Relaxed structures: amorphous Ga30Se70

A learned potential made each cell by melting and quenching, and DFT then relaxed it at 0 K.

A cell of the glass, with its volume free (Ga30Se70), relaxed in r2SCAN+rVV10:
100
Lattice="13.9797 0 0 0 13.9797 0 0 0 13.9797" pbc="T T T"
Se 6.332 0.961 0.178
Se 7.874 11.564 0.234
Se 7.107 3.183 0.406
Ga 1.847 5.685 0.595
Se 1.155 8.048 0.719
Ga 12.291 5.056 0.853
Se 0.368 3.78 0.997
Se 11.67 11.632 1.019
Se 2.321 12.821 1.414
Se 4.043 5.271 1.473
Ga 4.872 7.667 1.631
Se 10.685 3.511 1.697
Se 12.217 7.184 1.954
Ga 9.572 11.617 2.18
Se 9.168 5.128 2.391
Se 7.074 7.774 2.388
Ga 0.426 12.805 2.832
Se 9.034 13.899 2.846
Se 12.952 10.923 2.85
Se 5.596 11.502 2.946
Se 12.949 0.836 3.155
Se 3.323 8.745 3.166
Ga 0.084 3.002 3.342
Se 5.733 1.576 3.606
Se 10.591 6.587 3.561
Ga 3.134 5.095 3.726
Ga 6.775 13.39 3.711
Ga 7.039 9.736 3.779
Se 1.381 6.769 3.853
Se 2.386 2.799 4.015
Se 9.38 10.175 4.008
Se 12.516 4.291 4.747
Se 5.193 5.588 4.837
Se 9.805 2.597 5.202
Ga 4.425 7.949 5.229
Se 1.173 12.675 5.197
Ga 9.49 0.241 5.332
Ga 13.131 0.208 5.583
Se 8.299 6.055 5.586
Se 0.155 5.682 5.668
Se 0.467 10.494 5.695
Ga 5.877 1.284 5.92
Se 6.185 9.308 6.022
Se 11.265 12.863 6.191
Se 7.359 13.315 6.183
Ga 2.15 2.528 6.489
Se 11.493 7.747 6.516
Se 3.63 0.563 6.677
Ga 8.627 3.905 6.776
Se 9.153 7.804 6.875
Se 2.525 10.141 6.887
Se 13.898 1.909 7.038
Se 2.713 7.821 6.954
Ga 4.987 4.828 7.136
Se 6.491 2.952 7.507
Se 2.756 4.419 7.803
Se 6.238 6.452 8.446
Se 11.607 4.236 8.52
Ga 11.956 6.593 8.582
Se 8.931 10.866 8.729
Se 13.124 10.436 8.853
Se 4.719 11.87 8.939
Ga 3.833 0.222 9.049
Se 9.328 4.389 9.017
Se 0.243 6.755 9.417
Se 11.391 0.448 9.555
Ga 11.041 9.896 9.745
Se 1.667 13.545 9.992
Se 10.346 7.631 10.12
Ga 9.819 12.774 10.13
Se 4.998 1.808 10.311
Se 0.259 2.91 10.368
Se 5.165 5.792 10.441
Ga 0.094 8.97 10.461
Se 7.582 9.939 10.519
Se 2.483 9.385 10.7
Ga 6.245 12.025 10.76
Se 7.78 13.871 10.776
Ga 3.024 11.766 10.872
Ga 0.179 5.096 11.244
Se 10.521 1.883 11.255
Se 10.939 11.307 11.771
Ga 1.136 1.247 11.851
Se 6.85 5.971 12.062
Se 2.358 5.672 12.199
Se 7.963 3.908 12.314
Ga 4.548 0.817 12.398
Se 11.971 5.216 12.423
Ga 11.277 7.534 12.396
Se 4.667 12.265 12.608
Se 13.206 8.967 12.733
Ga 9.043 10.133 12.664
Ga 2.747 8.096 12.774
Se 13.541 13.798 12.994
Ga 8.28 13.76 13.194
Se 10.398 0.84 13.366
Se 4.915 8.618 13.429
Se 2.761 1.845 13.483
Se 1.073 12.1 13.527
Se 9.396 8.079 13.724

A cell of the glass, with its volume free (Ga30Se70), relaxed in r2SCAN+rVV10:
100
Lattice="13.9533 0 0 0 13.9533 0 0 0 13.9533" pbc="T T T"
Se 7.43 1.166 0.266
Se 10.447 6.371 0.607
Se 7.03 11.63 0.573
Se 12.485 2.77 0.739
Se 6.949 7.989 0.69
Ga 2.55 12.411 0.66
Ga 8.749 3.009 1.087
Se 3.96 8.646 1.301
Se 7.049 4.534 1.399
Ga 11.197 8.464 1.388
Se 10.74 13.126 1.354
Ga 5.305 0.977 1.506
Ga 8.41 13.304 1.528
Se 1.214 0.149 1.575
Ga 8.392 6.383 1.8
Se 3.963 2.836 1.866
Se 13.623 7.692 1.926
Ga 7.63 9.855 1.993
Se 2.907 10.564 2.199
Ga 11.394 1.194 2.323
Se 13.112 5.515 2.783
Se 9.751 9.519 3.042
Se 1.231 4.561 3.109
Se 9.856 2.838 3.198
Se 4.72 6.076 3.179
Se 13.417 11.066 3.287
Se 5.31 13.568 3.473
Ga 0.554 13.24 3.689
Se 7.625 13.449 3.89
Se 6.104 9.848 4.068
Se 12.858 1.098 4.223
Se 8.697 7.037 4.24
Ga 0.051 8.712 4.165
Ga 2.687 6.019 4.494
Ga 6.223 7.422 4.476
Se 6.316 3.318 4.65
Ga 8.166 1.807 4.666
Se 2.163 8.248 5.101
Se 11.96 8.368 5.343
Ga 12.094 10.724 5.326
Se 2.147 13.679 5.389
Se 8.844 4.958 5.813
Se 10.301 12.134 5.82
Ga 11.252 0.343 5.897
Se 7.567 10.309 5.885
Se 11.155 4.99 6.333
Se 9.402 1.638 6.689
Se 0.218 10.772 6.738
Ga 5.668 2.706 6.823
Se 2.371 5.014 6.784
Se 5.553 7.203 6.8
Se 3.995 10.924 6.801
Se 5.706 0.346 7.081
Se 3.194 2.811 7.124
Ga 0.752 13.061 7.172
Ga 5.864 9.596 7.452
Se 12.8 0.492 7.791
Ga 7.61 6.373 7.806
Se 9.383 8.036 7.915
Ga 11.134 6.495 8.24
Se 13.521 7.288 8.249
Se 6.69 4.085 8.646
Ga 13.916 9.661 8.821
Ga 3.506 11.525 9.007
Se 9.146 12.462 8.976
Ga 11.427 13.055 9.238
Se 12.108 3.481 9.286
Se 1.86 13.303 9.318
Ga 5.68 0.403 9.412
Se 2.263 9.457 9.633
Se 3.587 2.134 9.708
Se 3.14 6.184 9.894
Se 6.275 9.534 9.874
Ga 4.705 4.244 10.08
Se 0.26 3.774 10.242
Se 10.752 5.152 10.241
Ga 0.581 6.205 10.228
Se 6.6 7.174 10.179
Se 12.507 11.094 10.29
Se 5.247 12.232 10.442
Se 7.584 1.437 10.493
Se 9.686 8.928 10.952
Se 11.292 0.84 11.051
Ga 0.333 12.561 11.062
Se 8.55 13.323 11.112
Se 8.555 7.038 11.646
Se 13.377 0.674 12.019
Ga 1.686 9.178 11.954
Se 13.905 7.592 12.088
Se 3.094 1.18 12.315
Ga 3.471 6.112 12.319
Se 5.368 4.536 12.39
Se 3.942 8.536 12.807
Se 9.665 10.345 12.873
Se 1.061 11.282 12.986
Se 10.62 3.209 13.429
Se 1.773 4.908 13.418
Se 4.449 13.525 13.519
Ga 3.505 3.277 13.588
Se 11.815 10.125 13.744

A cell of the glass, with its volume free (Ga30Se70), relaxed in r2SCAN+rVV10:
100
Lattice="13.9701 0 0 0 13.9701 0 0 0 13.9701" pbc="T T T"
Se 2.141 1.859 0.23
Ga 0.406 10.113 0.293
Ga 3.697 4.686 0.41
Ga 10.64 8.969 0.425
Se 4.762 7.03 0.615
Se 12.096 10.99 0.561
Se 8.269 9.066 0.663
Ga 6.616 5.444 0.956
Se 8.869 12.907 1.11
Se 2.272 13.634 1.2
Se 5.482 3.418 1.373
Se 11.961 5.752 1.412
Se 1.601 5.045 1.614
Se 0.698 2.876 1.796
Se 2.25 10.434 1.789
Se 9.561 2.879 2.093
Se 11.811 7.906 2.268
Ga 10.083 0.55 2.413
Se 4.35 13.822 2.565
Se 12.326 13.953 2.812
Se 7.975 5.956 2.925
Ga 4.16 7.646 2.868
Ga 8.017 8.408 2.921
Se 1.998 8.537 3.177
Se 9.789 11.086 3.361
Se 5.825 9.29 3.744
Se 3.647 1.551 3.92
Se 13.456 10.405 4.138
Ga 8.854 2.734 4.32
Se 4.017 5.596 4.252
Ga 11.798 12.163 4.342
Se 7.175 13.083 4.306
Se 13.588 5.412 4.427
Se 9.72 9.077 4.526
Ga 6.397 5.454 4.638
Se 9.151 0.337 4.875
Se 11.463 6.024 4.909
Se 6.596 3.111 5.315
Se 2.97 11.834 5.51
Se 0.332 0.696 5.588
Ga 2.659 0.263 5.739
Se 12.086 2.473 5.69
Se 10.267 4.018 5.944
Se 0.868 10.81 5.999
Ga 5.98 8.805 6.143
Se 5.69 13.774 6.075
Ga 3.032 6.329 6.379
Se 7.386 6.791 6.351
Se 0.661 5.926 6.593
Se 11.356 12.328 6.694
Ga 13.614 12.836 6.898
Se 3.781 8.581 7.131
Se 7.417 10.435 7.264
Se 7.299 3.166 7.646
Se 3.717 1.081 7.768
Ga 12.521 2.66 8.009
Ga 5.993 12.374 7.979
Ga 6.464 5.358 8.118
Se 4.008 5.142 8.283
Se 10.258 8.247 8.575
Se 11.567 4.73 9.02
Se 0.693 2.579 9.202
Ga 8.138 9.047 9.245
Se 0.545 12.661 9.156
Ga 2.867 13.356 9.163
Se 11.29 0.967 9.324
Ga 4.418 7.405 9.276
Se 4.21 11.297 9.28
Se 1.162 6.48 9.565
Se 0.033 8.616 9.635
Se 6.775 6.969 9.863
Se 6.924 13.694 9.91
Ga 13.693 4.637 10.154
Ga 13.505 0.632 10.348
Ga 11.509 9.072 10.416
Se 11.471 11.405 10.435
Se 8.293 2.943 10.62
Ga 10.677 3.008 10.551
Ga 6.075 11.672 10.941
Se 5.325 3.591 11.16
Se 2.968 0.534 11.315
Ga 5.347 1.183 11.278
Se 3.875 8.397 11.33
Se 7.707 10.047 11.337
Ga 1.601 8.92 11.491
Se 3.206 4.191 12.055
Se 1.209 11.249 12.215
Se 10.955 7.643 12.314
Se 13.617 4.296 12.51
Ga 11.693 12.478 12.575
Se 13.373 0.262 12.654
Se 11.155 3.517 12.822
Ga 3.012 12.693 12.923
Se 8.498 3.262 12.985
Se 9.582 13.646 12.979
Se 8.264 5.581 13.229
Ga 12.846 6.459 13.274
Se 5.369 12.168 13.288
Se 5.918 0.516 13.522
Se 0.855 7.816 13.561

A cell of the glass, with its volume free (Ga30Se70), relaxed in r2SCAN+rVV10:
100
Lattice="14.1245 0 0 0 14.1245 0 0 0 14.1245" pbc="T T T"
Ga 12.677 3.999 0.029
Ga 7.006 4.516 0.22
Ga 9.826 6.692 0.52
Se 12.226 6.753 0.501
Se 0.877 12.316 0.614
Se 4.568 4.753 0.705
Se 2.735 1.261 0.816
Ga 12.026 10.117 1.101
Ga 4.747 2.404 1.164
Ga 13.286 13.86 1.174
Se 9.716 9.235 1.288
Se 7.48 12.653 1.33
Se 11.243 12.448 1.445
Se 5.037 12.538 1.442
Ga 7.673 1.008 1.579
Se 1.979 7.173 1.639
Se 9.986 1.472 1.839
Se 8.437 5.379 1.984
Se 12.455 4.276 2.437
Se 5.908 8.578 2.601
Ga 3.338 5.577 2.698
Ga 0.675 11.412 2.752
Ga 10.19 3.719 2.866
Ga 1.956 1.612 3.032
Se 13.265 9.596 3.13
Ga 4.915 10.608 3.099
Se 6.106 1.782 3.222
Se 13.588 0.928 3.3
Ga 1.336 8.383 3.537
Se 9.174 10.04 3.489
Ga 4.954 13.82 3.706
Se 1.799 3.908 3.816
Ga 10.481 12.151 3.783
Se 2.585 10.511 3.937
Se 8.984 13.873 4.45
Se 4.807 5.577 4.568
Se 14.077 12.998 4.572
Se 2.888 0.202 4.692
Se 9.126 3.455 4.936
Ga 5.871 7.78 4.856
Se 5.62 11.918 5.091
Se 12.122 12.05 5.531
Se 1.207 7.209 5.587
Ga 9.437 8.662 5.63
Se 11.632 7.905 5.664
Ga 3.188 4.153 5.858
Se 12.905 4.64 5.94
Se 7.818 7.012 5.926
Ga 7.915 12.401 5.952
Se 4.795 2.434 6.331
Se 4.485 9.043 6.445
Ga 10.829 3.576 6.548
Se 9.45 10.792 6.763
Se 13.986 1.393 6.908
Se 11.631 1.194 7.188
Ga 11.748 6.349 7.448
Ga 0.463 8.313 7.539
Se 1.657 11.995 7.54
Se 6.141 3.919 7.59
Ga 0.02 3.785 7.788
Se 7.294 13.683 7.914
Se 2.181 4.72 7.956
Se 4.435 7.29 7.986
Se 4.668 14.065 8.249
Se 10.108 4.874 8.411
Se 0.004 10.498 8.389
Ga 0.685 13.973 8.732
Se 2.648 1.307 9.011
Se 13.284 7.128 9.105
Se 2.69 8.481 9.101
Ga 3.621 12.114 9.169
Se 5.446 10.456 9.551
Ga 11.852 1.374 9.669
Se 6.371 3.01 9.725
Ga 7.232 12.095 9.7
Se 12.827 3.687 9.889
Se 9.367 11.133 10.222
Se 13.182 13.65 10.348
Se 9.562 1.195 10.445
Se 4.456 3.547 11.019
Se 2.545 7.351 11.2
Se 3.412 1.468 11.275
Se 0.696 3.263 11.278
Se 2.574 12.175 11.301
Se 6.259 13.301 11.678
Ga 4.72 11.286 11.779
Se 4.657 7.747 12.128
Se 7.372 5.436 12.173
Se 10.079 13.963 12.327
Se 9.019 10.498 12.447
Se 12.061 7.913 12.531
Se 8.733 7.291 12.562
Se 10.611 3.975 12.905
Se 0.49 4.844 12.964
Ga 8.068 12.595 13.005
Se 13.093 9.943 13.106
Se 4.681 9.651 13.511
Se 13.09 1.41 13.639
Ga 10.696 1.77 13.677
Se 6.711 2.108 13.752

A cell of the glass, with its volume free (Ga30Se70), relaxed in r2SCAN+rVV10:
100
Lattice="14.0275 0 0 0 14.0275 0 0 0 14.0275" pbc="T T T"
Se 2.557 9.657 0.147
Se 8.407 6.85 0.256
Se 13.068 11.099 0.412
Se 7.288 1.599 0.536
Se 2.194 2.814 0.537
Se 1.812 13.222 0.644
Se 7.457 4.249 1.113
Ga 7.318 11.619 1.071
Ga 3.618 11.657 1.105
Se 6.582 9.336 1.187
Ga 10.98 11.991 1.321
Se 11.844 7.608 1.675
Se 9.578 8.366 1.712
Se 11.181 3.923 1.957
Se 0.657 6.463 2.1
Se 10.935 0.197 2.386
Ga 8.508 0.766 2.391
Se 5.54 4.539 2.425
Ga 1.877 8.454 2.396
Se 0.787 13.67 2.672
Ga 9.091 4.217 3.1
Se 4.837 0.68 3.249
Se 7.565 12.71 3.247
Ga 5.383 9.483 3.276
Se 13.783 2.615 3.356
Se 10.628 10.614 3.387
Se 3.982 11.413 3.408
Se 3.904 7.566 3.492
Se 0.824 10.252 3.554
Ga 2.524 0.748 3.862
Ga 5.845 2.786 4.061
Se 12.176 4.227 4.113
Ga 9.905 12.782 4.145
Se 8.271 2.275 4.281
Ga 12.732 9.692 4.4
Se 1.769 3.056 4.577
Se 9.286 6.059 4.626
Se 6.879 9.309 5.118
Se 12.275 7.75 5.687
Ga 4.877 0.37 5.84
Ga 3.388 7.861 5.901
Se 2.545 13.637 6.095
Se 9.89 13.92 6.162
Se 5.013 2.735 6.277
Se 1.399 6.596 6.304
Ga 5.458 10.809 6.258
Se 12.845 11.308 6.421
Ga 1.501 1.691 6.654
Se 8.68 5.074 6.69
Se 3.359 10.019 6.884
Se 6.344 12.896 6.875
Se 13.215 1.075 6.993
Se 12.868 4.642 7.179
Se 4.923 6.287 7.16
Se 9.058 10.182 7.246
Ga 10.626 11.982 7.221
Ga 12.45 9.206 7.561
Ga 10.621 4.266 7.85
Ga 2.719 5.382 7.795
Se 2.197 3.064 8.529
Se 10.311 8.887 8.716
Ga 13.718 3.045 8.764
Se 9.946 2.308 9.004
Se 0.909 11.82 8.964
Ga 13.193 13.689 8.957
Ga 5.343 7.262 9.331
Se 11.083 12.659 9.538
Se 13.848 9.718 9.646
Se 6.621 9.22 9.688
Se 11.228 5.98 9.833
Se 4.226 12.454 10.091
Se 2.188 5.929 10.225
Se 3.127 8.106 10.228
Se 7.65 12.183 10.512
Se 13.684 1.329 10.598
Se 6.148 5.467 10.621
Ga 11.371 2.351 10.882
Se 12.736 4.469 10.873
Ga 11.971 10.825 10.947
Se 2.037 12.613 10.906
Se 7.583 0.445 11.012
Se 9.318 5.475 11.177
Ga 4.073 4.9 11.58
Se 4.699 2.631 11.766
Ga 5.71 11.611 11.776
Se 10.647 9.206 12.038
Se 6.191 9.18 12.109
Se 0.103 7.695 12.356
Se 12.965 12.399 12.469
Ga 3.887 8.302 12.635
Se 3.021 1.433 12.879
Ga 8.928 0.524 12.957
Se 10.921 1.76 13.117
Se 0.443 3.867 13.377
Se 10.092 5.453 13.401
Se 3.686 6.133 13.641
Ga 12.393 8.682 13.621
Se 9.234 12.087 13.656
Ga 1.118 6.13 13.834
Se 5.467 12.751 13.911

A cell of the glass, with its volume free (Ga30Se70), relaxed in r2SCAN+rVV10:
100
Lattice="14.0485 0 0 0 14.0485 0 0 0 14.0485" pbc="T T T"
Ga 2.054 2.915 0.215
Se 0.348 11.052 0.188
Se 13.676 3.373 0.328
Se 10.856 11.543 0.443
Se 7.343 12.891 0.388
Ga 6.845 5.286 0.49
Se 4.059 11.749 0.605
Ga 9.206 2.632 0.671
Se 6.852 2.92 0.742
Ga 10.12 6.469 0.704
Ga 6.222 10.669 0.669
Se 2.082 0.662 1.187
Se 3.337 4.278 1.6
Ga 2.241 10.473 1.594
Se 9.525 8.505 1.749
Se 10.519 4.375 1.849
Ga 9.355 12.682 1.795
Ga 12.65 11.216 1.947
Ga 13.729 7.353 1.971
Se 2.009 8.04 2.085
Se 10.048 0.964 2.248
Se 5.931 9.721 2.873
Se 6.926 5.85 3.013
Se 5.016 13.543 3.065
Se 1.024 1.435 3.224
Ga 1.717 3.756 3.184
Se 12.647 9.128 3.248
Se 13.695 5.251 3.277
Ga 7.772 8.142 3.269
Ga 9.117 4.988 3.692
Se 12.65 12.888 3.663
Ga 8.245 0.834 3.869
Se 2.272 11.242 3.853
Ga 0.911 9.337 4.03
Se 5.988 1.314 4.209
Ga 6.227 11.814 4.208
Se 8.652 12.434 4.166
Se 10.661 6.241 4.981
Se 9.099 2.937 5.138
Se 2.56 4.42 5.399
Ga 0.416 5.696 5.539
Se 13.622 11.872 5.532
Se 8.141 8.847 5.614
Se 4.415 7.521 5.869
Se 0.471 8.068 6.047
Se 2.811 0.638 6.138
Se 1.366 2.473 6.389
Se 7.168 3.413 6.456
Se 5.551 11.532 6.472
Ga 5.899 9.202 6.6
Ga 9.247 6.978 6.673
Se 11.598 11.472 6.806
Se 12.926 4.645 7.018
Ga 2.646 8.518 7.047
Se 10.809 1.233 7.632
Se 7.537 5.38 7.611
Se 2.544 10.839 7.612
Se 3.516 0.254 8.354
Se 5.714 1.005 8.412
Ga 12.677 10.579 8.683
Se 8.621 12.071 8.667
Se 12.205 7.903 8.808
Se 0.283 1.535 8.926
Se 9.002 2.023 8.884
Ga 0.117 4.015 8.922
Se 9.815 7.677 8.899
Se 2.411 5.063 8.985
Se 6.209 8.595 9.06
Se 2.002 7.528 9.259
Se 0.96 10.378 9.345
Se 9.41 4.243 9.416
Se 12.216 0.683 9.51
Se 5.579 3.09 9.501
Ga 7.256 10.572 9.96
Ga 4.168 8.178 10.46
Se 9.51 13.228 10.578
Se 12.745 4.205 10.95
Se 11.64 10.763 10.884
Se 5.84 12.327 10.945
Se 12.489 8.529 11.046
Ga 2.68 4.987 11.431
Se 4.986 6.01 11.472
Se 2.365 13.323 11.649
Se 6.302 2.756 11.767
Ga 8.519 3.726 11.783
Se 2.385 2.63 11.88
Se 8.626 9.937 11.962
Ga 13.853 2.346 12.127
Se 3.073 9.431 12.068
Ga 3.885 11.621 12.204
Ga 7.984 12.325 12.195
Se 12.907 0.214 12.52
Se 10.176 2.259 12.617
Se 1.497 6.585 12.654
Se 8.561 5.996 12.896
Ga 13.625 5.338 12.972
Se 6.693 9.028 13.055
Ga 0.836 13.327 13.445
Se 4.854 6.458 13.805
Se 12.361 7.17 13.992
